Relaxed structures: amorphous Ta61Hf21Si18 oxide

A learned potential made each cell by melting and quenching, and DFT then relaxed it at 0 K.

A cell of the glass, with its volume free (Hf6O69Si6Ta18), relaxed in r2SCAN+rVV10:
99
Lattice="11.0323 0 0 0 11.0323 0 0 0 11.0323" pbc="T T T"
Ta 3.199 4.863 0.138
O 3.603 6.674 0.148
O 9.735 1.149 0.155
O 3.866 1.663 0.212
O 9.332 4.118 0.268
O 1.166 5.384 0.604
O 1.326 1.484 0.742
O 6.183 0.184 0.841
Ta 3.394 8.552 0.872
O 0.298 10.216 1.013
Si 10.969 0.726 1.148
Si 2.805 0.985 1.248
O 1.556 8.025 1.186
O 3.07 10.419 1.302
O 7.569 2.551 1.554
O 10.191 6.517 1.552
O 7.686 7.778 1.658
O 3.027 3.961 1.75
O 4.563 8.157 2.248
Ta 1.082 6.319 2.401
O 10.547 1.101 2.635
O 5.682 5.38 2.583
Hf 6.528 0.868 2.777
O 2.965 1.551 2.763
Ta 9.132 7.459 2.913
O 2.838 6.509 3.023
Hf 7.254 4.058 3.065
O 0.953 4.641 3.199
O 9.557 9.313 3.175
O 6.302 9.986 3.228
O 5.745 2.711 3.319
Ta 2.282 3.213 3.484
O 8.19 5.868 3.484
Ta 4.722 6.631 3.514
O 9.2 3.453 3.608
O 0.156 7.447 3.666
O 8.178 1.02 3.902
Ta 10.02 1.961 4.261
O 6.224 7.639 4.371
O 0.831 2.439 4.524
O 3.595 3.857 4.544
Si 5.881 9.27 4.601
O 1.448 9.969 4.589
O 5.827 0.849 4.846
Ta 10.706 9.156 4.752
O 4.229 9.33 4.81
O 9.086 7.654 4.95
O 6.711 4.381 5.06
Hf 5.216 2.678 5.307
O 4.309 6.203 5.307
O 9.895 10.874 5.305
Hf 7.752 6.213 5.543
Si 2.757 9.493 5.504
Hf 7.641 0.479 5.846
O 3.473 1.687 5.777
O 2.199 8.045 5.915
O 6.81 9.701 5.852
O 9.247 2.212 6.078
O 8.876 4.975 6.649
O 6.777 2.213 6.742
O 10.647 8.896 6.661
Hf 3.284 6.732 6.908
O 2.962 10.393 6.894
O 0.673 0.781 7.003
O 6.782 6.839 7.201
Ta 2.455 1.492 7.306
Ta 8.287 3.33 7.36
Ta 10.366 10.598 7.448
O 1.503 3.125 7.473
O 1.702 5.736 7.496
O 8.59 0.038 7.64
O 4.097 8.311 7.939
O 4.169 2.476 8.144
O 4.37 5.572 8.214
Si 1.377 4.446 8.367
O 6.934 4.285 8.464
Ta 6.093 5.925 8.656
Ta 3.619 9.895 8.831
O 9.071 2.728 8.938
O 2.649 0.536 8.984
O 10.956 4.623 9.096
O 11.028 10.116 9.155
O 5.22 0.13 9.272
O 2.362 4.179 9.641
Ta 4.933 2.294 9.816
O 0.3 7.187 9.917
O 6.792 2.115 10.012
O 8.803 6.429 10.05
O 2.346 9.077 9.992
O 7.227 9.537 10.058
O 6.28 6.931 10.233
O 4.878 4.084 10.524
Ta 10.463 5.616 10.606
Ta 0.378 8.952 10.61
O 4.719 9.251 10.579
Si 5.951 10.377 10.551
Ta 7.867 7.912 10.842
Ta 8.499 2.514 10.86
O 9.55 8.758 10.951

A cell of the glass, with its volume free (Hf7O69Si5Ta18), relaxed in r2SCAN+rVV10:
99
Lattice="11.1022 0 0 0 11.1022 0 0 0 11.1022" pbc="T T T"
O 2.016 5.369 0.303
O 6.869 6.544 0.397
O 10.867 3.283 0.613
O 8.094 10.309 0.562
O 3.813 0.975 0.809
O 4.369 7.371 0.91
O 6.89 3.905 1
O 9.216 8.024 0.966
O 9.867 5.484 1.42
O 8.908 1.505 1.528
Hf 8.901 3.542 1.458
Hf 0.005 1.448 1.712
Ta 7.4 0.181 2.051
Si 3.328 1.773 2.133
Ta 5.97 7.038 2.056
O 6.35 1.699 2.223
O 1.77 2.055 2.217
O 4.155 3.172 2.18
O 5.807 10.132 2.267
O 0.394 7.621 2.441
Ta 9.563 7.118 2.627
O 5.516 5.4 2.697
Ta 5.914 3.498 2.835
O 7.633 7.338 2.839
O 11.094 10.804 2.77
O 2.563 9.477 2.955
O 10.312 3.058 3.051
O 3.709 0.781 3.388
O 7.901 3.812 3.374
Ta 0.706 9.207 3.419
O 5.043 8.033 3.526
Ta 4.306 10.004 3.537
O 7.984 10.985 3.799
O 9.714 8.604 3.909
O 9.614 5.798 4.061
O 5.396 3.052 4.58
Ta 9.583 3.913 4.555
O 5.462 0.103 4.772
O 6.422 6.388 5.107
O 0.351 4.133 5.226
O 2.88 2.507 5.286
O 0.688 9.007 5.279
O 3.961 9.24 5.278
O 9.246 2.217 5.484
Ta 4.54 1.67 5.646
Ta 5.068 7.693 5.554
Ta 7.257 10.966 5.611
O 6.552 9.206 5.834
O 3.506 6.617 6.031
Hf 9.854 8.724 5.961
O 9.267 10.642 6.087
O 6.668 1.559 6.205
O 0.723 1.183 6.315
Ta 1.385 3.069 6.348
O 8.743 4.699 6.464
O 3.505 0.227 6.663
Ta 7.205 5.874 6.787
O 8.294 7.665 6.855
Ta 10.059 1.277 6.98
O 5.788 4.757 7.176
Si 2.673 6.816 7.409
O 5.762 7.34 7.385
O 4.775 2.321 7.459
O 10.838 3.022 7.526
O 2.507 3.94 7.534
O 2.542 8.433 7.675
O 7.302 10.84 7.711
O 1.105 6.522 7.753
O 10.556 8.643 7.792
Hf 6.886 8.904 8.073
Ta 3.257 10.234 8.13
O 8.563 2.247 8.174
Hf 6.602 1.674 8.336
Hf 4.334 4.096 8.531
Hf 9.327 4.094 8.48
O 4.953 9.588 8.459
O 10.365 0.428 8.662
O 3.49 6.104 8.653
O 7.819 5.649 8.76
Ta 0.697 7.996 9.004
O 1.323 9.997 9.093
O 6.343 3.461 9.278
O 11.052 4.573 9.358
O 3.221 0.433 9.457
O 7.9 8.614 9.713
Si 0.096 10.813 9.828
O 5.706 0.966 9.976
O 3.782 2.889 10.023
O 2.356 7.897 10.2
O 4.96 5.293 10.269
O 10.987 6.902 10.306
O 10.335 9.505 10.326
Si 4.176 1.371 10.382
Ta 6.906 4.95 10.431
O 8.732 4.088 10.489
Ta 3.393 6.471 10.71
Si 8.856 9.073 10.928
O 0.448 0.622 11.073
Ta 0.133 5.091 11.101

A cell of the glass, with its volume free (Hf6O67Si5Ta18), relaxed in r2SCAN+rVV10:
96
Lattice="10.9658 0 0 0 10.9658 0 0 0 10.9658" pbc="T T T"
O 1.705 1.074 0.119
O 5.029 6.222 0.15
O 0.019 5.486 0.239
O 7.135 10.024 0.336
O 8.814 4.019 0.404
O 8.306 1.453 0.782
Ta 3.087 0.045 0.889
O 10.419 10.572 0.867
O 1.708 3.637 1.082
Ta 0.279 8.765 1.211
O 2.635 6.222 1.364
Ta 8.65 10.735 1.375
O 1.935 9.636 1.521
O 6.665 3.431 1.563
Si 4.234 6.019 1.562
O 9.223 8.613 1.551
O 3.834 1.573 1.654
O 7.81 6.158 1.659
Ta 1.078 5.268 1.908
O 4.592 10.082 1.903
O 0.308 7.132 2.213
O 4.439 4.606 2.269
Hf 8.278 4.398 2.479
O 4.783 7.204 2.473
O 10.276 4.352 2.638
O 0.507 1.83 2.82
Hf 4.926 2.772 2.781
Ta 8.284 7.54 2.814
O 6.873 8.652 2.951
Ta 4.909 8.908 3.272
O 8.709 10.766 3.286
O 6.416 1.528 3.405
O 1.457 4.575 3.714
O 0.342 9.647 3.842
O 8.78 2.813 3.907
O 3.065 8.731 3.868
Ta 10.89 2.907 4.032
O 8.313 5.842 4.103
O 3.839 2.505 4.406
O 6.508 3.839 4.382
O 9.343 8.165 4.359
Si 7.312 2.309 4.491
O 5.419 9.923 4.784
Ta 9.702 10.192 4.804
O 5.617 6.921 4.989
Ta 1.751 9.091 5.139
O 10.333 0.998 5.155
O 2.098 0.142 5.443
O 0.904 7.368 5.427
O 1.296 2.694 5.486
Ta 6.727 5.486 5.588
Hf 9.972 6.675 5.645
O 10.642 4.837 5.687
O 7.419 1.446 5.837
Hf 1.751 4.764 5.844
Ta 3.252 1.676 5.982
O 3.267 6.089 6.001
O 8.369 9.812 6.208
Hf 6.387 10.703 6.325
O 8.007 6.718 6.408
O 3.108 8.764 6.537
O 0.16 9.802 6.456
O 4.763 0.879 6.637
O 7.867 4.109 6.557
Ta 4.426 7.403 6.637
Ta 0.526 0.863 6.91
O 3.327 3.454 6.912
O 6.164 8.63 6.977
O 5.719 5.613 7.169
O 10.352 2.398 7.273
O 9.916 7.633 7.466
O 2.138 1.333 7.634
Ta 7.877 8.161 7.758
Ta 8.949 3.394 7.864
O 1.481 4.819 7.858
Si 2.769 4 8.388
O 6.487 10.682 8.429
O 4.401 7.375 8.524
O 10.951 0.126 8.565
Hf 10.682 9.149 8.608
O 3.975 4.838 9.02
O 9.574 4.784 8.977
O 7.088 7.089 9.048
O 8.807 9.284 9.015
O 8.142 2.28 9.102
Ta 5.458 5.929 9.32
O 2.481 2.97 9.584
O 6.585 4.348 9.7
Ta 5.876 10.767 10.125
O 10.911 2.957 10.271
O 4.013 10.423 10.283
O 0.427 8.411 10.366
O 5.833 1.601 10.511
Si 10.138 4.373 10.462
Si 1.461 2.649 10.782
Ta 7.23 2.939 10.751

A cell of the glass, with its volume free (Hf6O67Si5Ta18), relaxed in r2SCAN+rVV10:
96
Lattice="10.9732 0 0 0 10.9732 0 0 0 10.9732" pbc="T T T"
O 0.131 5.485 0.163
O 4.547 0.737 0.546
O 3.904 5.703 0.534
O 9.923 10.245 0.528
O 6.978 1.667 0.586
O 6.409 6.646 0.628
O 3.457 8.424 0.622
Ta 3.333 2.155 0.959
O 1.566 3.231 0.996
O 9.031 6.18 1.633
Ta 0.008 6.345 1.831
O 7.255 3.944 1.927
O 1.867 6.77 1.888
O 2.363 0.957 2.026
O 4.544 3.029 2.043
Ta 3.766 7.059 1.953
Ta 7.274 5.744 2.093
O 10.562 8.2 2.351
O 8.888 0.863 2.481
Hf 7.143 1.954 2.537
O 5.151 8.425 2.519
Ta 9.573 9.802 2.462
O 7.847 9.006 2.578
O 5.148 5.677 2.698
O 0.175 4.872 2.948
O 0.124 10.924 3.11
O 6.329 0.239 3.401
Ta 6.245 9.341 3.662
Ta 1.907 0.54 3.796
O 0.514 2.353 3.815
Hf 4.55 4.136 3.777
O 2.295 9.694 3.792
O 2.561 4.036 3.95
O 7.541 6.054 3.928
O 3.33 7.063 3.885
O 8.564 2.656 3.976
Si 0.939 3.932 4.049
Ta 9.826 1.118 4.289
O 6.131 2.893 4.286
O 9.188 10.305 4.427
O 3.453 1.129 4.705
O 4.629 9.6 4.901
Ta 2.927 8.42 5.105
O 6.723 8.159 5.151
O 0.279 4.5 5.405
O 5.198 5.28 5.366
O 0.815 0.621 5.587
Ta 7.574 2.746 5.676
Ta 7.155 6.408 5.764
O 1.225 7.99 5.791
O 9.072 1.573 6.044
O 7.863 4.521 5.961
Hf 4.361 0.094 6.26
O 6.094 1.504 6.538
O 3.776 7.382 6.628
O 8.733 7.055 6.656
O 2.781 9.801 6.688
O 2.602 4.784 6.872
Si 1.344 1.099 7.059
Ta 4.351 5.704 7.057
Hf 0.51 4.897 7.279
O 5.715 10.017 7.35
O 2.995 1.286 7.367
O 1.014 2.642 7.413
O 6.222 6.144 7.47
O 4.855 3.411 7.552
Hf 1.188 8.781 7.648
O 0.108 6.85 7.881
Si 5.99 2.339 7.964
O 7.504 2.938 7.981
O 9.756 4.276 8.055
O 0.767 10.913 8.088
Hf 2.935 3.219 8.284
Ta 9.227 7.537 8.408
O 7.737 8.626 8.69
O 3.968 5.213 8.928
O 10.41 9.09 8.94
Ta 5.908 9.272 9.005
O 5.664 1.445 9.23
O 1.342 4.28 9.185
O 2.242 8.2 9.172
Ta 8.349 4.246 9.296
O 5.21 7.553 9.375
O 8.648 6.154 9.521
O 4.124 9.955 9.515
O 6.509 4.452 9.917
O 3.291 2.601 10.096
Ta 0.05 10.737 10.079
O 0.133 1.631 10.179
Ta 5.263 5.878 10.236
Si 2.95 9.164 10.272
O 6.602 10.322 10.43
Ta 0.362 3.625 10.641
Si 5.951 0.804 10.716
O 9.324 3.528 10.685
O 1.716 10.222 10.697

A cell of the glass, with its volume free (Hf6O69Si6Ta18), relaxed in r2SCAN+rVV10:
99
Lattice="10.9879 0 0 0 10.9879 0 0 0 10.9879" pbc="T T T"
O 1.81 8.759 0.096
O 9.188 9.89 0.297
Ta 6.131 1.953 0.355
Ta 2.625 2.989 0.52
O 6.916 7.878 0.841
O 9.47 2.942 0.878
O 6.908 3.642 0.887
O 4.443 2.258 1.04
Hf 9.494 0.769 1.131
O 3.186 10.43 1.114
O 7.495 1.028 1.272
Si 3.509 6.156 1.427
O 0.182 7.582 1.431
O 0.316 10.228 1.463
O 5.087 6.278 1.602
O 3.142 4.6 1.799
O 9.909 5.263 1.808
Ta 8.322 4.183 2.011
Ta 1.887 9.378 2.01
O 1.839 2.456 2.07
Si 6.42 7.027 2.154
O 2.936 7.471 2.278
O 7.443 5.814 2.439
Si 10.764 6.407 2.52
O 10.147 1.248 2.925
O 1.082 5.738 3.21
O 6.178 7.943 3.435
O 1.964 0.059 3.451
O 8.017 3.24 3.57
O 9.967 7.293 3.623
Hf 2.62 3.411 3.71
O 1.295 8.704 3.829
O 3.787 1.851 4.127
O 4.439 10.133 4.092
Hf 2.393 6.926 4.241
Si 3.351 0.303 4.361
Hf 0.328 1.01 4.42
O 3.367 5.172 4.461
O 1.086 2.796 4.686
O 9.902 10.284 4.68
Ta 10.583 8.556 4.936
O 5.961 4.398 4.957
O 8.647 5.207 5.052
Hf 5.619 8.862 5.108
O 4.049 7.424 5.366
Ta 7.577 3.618 5.454
O 7.263 9.988 5.497
O 8.313 1.838 5.698
O 1.002 7.026 5.682
O 8.896 8.092 5.737
O 2.701 0.08 5.848
Hf 4.733 5.553 5.976
O 6.461 6.9 6.174
Ta 8.574 0.091 6.324
O 10.667 0.884 6.405
Ta 8.328 6.492 6.427
O 3.642 3.753 6.544
O 0.045 9.074 6.775
O 4.777 9.823 6.913
O 6.275 2.974 7.16
O 8.078 4.551 7.218
Si 3.193 10.493 7.337
O 10.263 6.448 7.415
Ta 1.099 7.672 7.504
O 2.459 8.942 7.47
O 7.055 0.483 7.556
O 4.224 1.053 7.802
Ta 4.488 2.91 7.923
O 2.637 6.321 7.88
O 5.219 5.097 8.025
O 9.32 10.715 8.081
O 1.901 0.293 8.198
Ta 10.968 0.678 8.355
O 0.006 2.603 8.407
O 8.183 6.939 8.377
Ta 5.811 10.544 8.515
Ta 7.185 4.009 8.848
Si 9.766 6.599 9.031
O 6.821 9.066 9.036
Ta 3.791 5.811 9.224
O 3.842 10.031 9.183
O 0.247 7.494 9.31
O 8.403 2.814 9.463
O 3.456 3.877 9.491
O 5.752 2.946 9.603
O 9.834 5.067 9.593
O 5.131 7.141 9.609
O 0.479 10.096 9.672
O 7.089 5.47 10.049
Ta 6.991 7.418 10.007
Ta 10.345 3.282 10.093
O 5.834 0.472 10.159
O 10.406 1.249 10.312
Ta 2.392 10.48 10.258
O 9.163 7.473 10.399
O 2.326 1.371 10.546
O 1.039 3.803 10.794
O 2.99 6.245 10.883
Ta 10.619 8.765 10.948

A cell of the glass, with its volume free (Hf6O67Si5Ta18), relaxed in r2SCAN+rVV10:
96
Lattice="10.8789 0 0 0 10.8789 0 0 0 10.8789" pbc="T T T"
O 10.156 8.698 0.09
O 8.127 0.542 0.202
O 5.123 2.281 0.286
O 0.244 0.502 0.932
O 9.596 5.018 0.877
O 1.953 3.008 0.994
Ta 2.008 7.18 0.983
Hf 7.082 2.016 1.08
Ta 0.638 4.495 1.149
O 2.094 9.267 1.177
Ta 5.7 6.493 1.396
O 4.635 4.783 1.534
O 6.222 10.849 1.548
O 7.314 5.603 1.57
Ta 4.028 2.782 1.685
O 6.248 8.295 1.828
Hf 0.013 9.526 1.77
O 3.738 7.154 1.909
O 2.15 5.373 2.008
O 0.516 7.472 1.99
O 8.466 2.93 2.221
O 3.367 1.277 2.538
Si 5.797 9.673 2.611
O 5.768 2.346 2.675
Ta 8.709 4.735 2.731
O 10.745 4.796 2.946
O 4.261 9.651 3.023
O 9.482 9.454 3.146
Ta 3.609 5.623 3.344
O 5.396 6.335 3.623
O 3.855 3.755 3.664
O 1.073 9.448 3.665
Hf 2.693 10.671 3.734
O 8.452 6.382 3.85
O 7.098 4.348 3.881
O 6.712 9.885 3.926
O 1.189 1.138 4.154
Hf 5.678 3.03 4.543
O 2.314 6.161 4.522
Ta 10.354 9.129 4.811
O 9.622 4.119 5.005
Hf 0.468 5.387 5.045
Ta 7.006 6.039 5.002
O 1.341 3.631 5.116
O 10.566 7.36 5.185
Si 0.939 2.11 5.38
O 7.345 2.191 5.45
Si 7.061 9.409 5.416
O 6.783 7.825 5.642
O 3.4 10.325 5.57
O 8.63 9.755 5.702
O 5.447 4.766 5.799
O 10.338 1.915 6.14
O 4.803 2.05 6.067
O 0.226 10.177 6.267
Ta 8.703 3.254 6.432
O 7.902 5.135 6.379
O 6.03 10.19 6.435
O 1.97 1.65 6.573
O 2.697 8.087 6.828
O 1.078 5.656 6.996
Hf 6.373 1.197 7.241
Ta 3.931 9.614 7.198
Si 5.663 4.418 7.41
Ta 9.995 0.228 7.51
O 8.426 1.305 7.495
Ta 3.33 2.18 7.695
O 6.764 3.249 7.688
O 4.247 3.814 7.929
O 4.386 0.632 8.035
Ta 1.845 6.965 8.038
O 9.483 3.735 8.138
O 6.001 5.798 8.171
O 4.984 8.275 8.172
O 9.22 9.602 8.32
O 0.163 7.721 8.536
O 2.606 9.956 8.536
O 3.472 6.156 8.652
Si 4.944 6.799 8.875
O 6.57 0.221 9.014
O 0.104 0.837 8.984
O 2.225 2.469 9.148
O 8.859 6.171 9.456
Ta 9.393 8.047 9.455
Ta 9.085 4.333 9.901
O 2.357 7.9 10.05
O 7.587 8.549 10.083
Ta 3.046 9.77 10.4
Ta 1.008 1.642 10.519
O 7.635 3.41 10.471
O 5.341 6.795 10.45
Ta 6.788 10.16 10.549
O 10.692 3.254 10.567
O 4.844 9.639 10.621
O 1.091 5.786 10.718
O 2.653 0.659 10.778
